Relaxed crystal structures

Lu3Au3Sb4 (I-43d), relaxed in r2SCAN+rVV10:
{"group": "I-43d", "cell": {"a": 9.744}, "sites": [["Lu", "12a", 0.375, 0, 0.25], ["Au", "12b", 0.875, 0, 0.25], ["Sb", "16c", 0.0895, 0.0895, 0.0895]]}

Sc3Cu3Sb4 (I-43d), relaxed in r2SCAN+rVV10:
{"group": "I-43d", "cell": {"a": 9.242}, "sites": [["Sc", "12a", 0.375, 0, 0.25], ["Cu", "12b", 0.875, 0, 0.25], ["Sb", "16c", 0.0798, 0.0798, 0.0798]]}

Ac3Cu3Sb4 (I-43d), relaxed in r2SCAN+rVV10:
{"group": "I-43d", "cell": {"a": 10.099}, "sites": [["Ac", "12a", 0.375, 0, 0.25], ["Cu", "12b", 0.875, 0, 0.25], ["Sb", "16c", 0.0777, 0.0777, 0.0777]]}
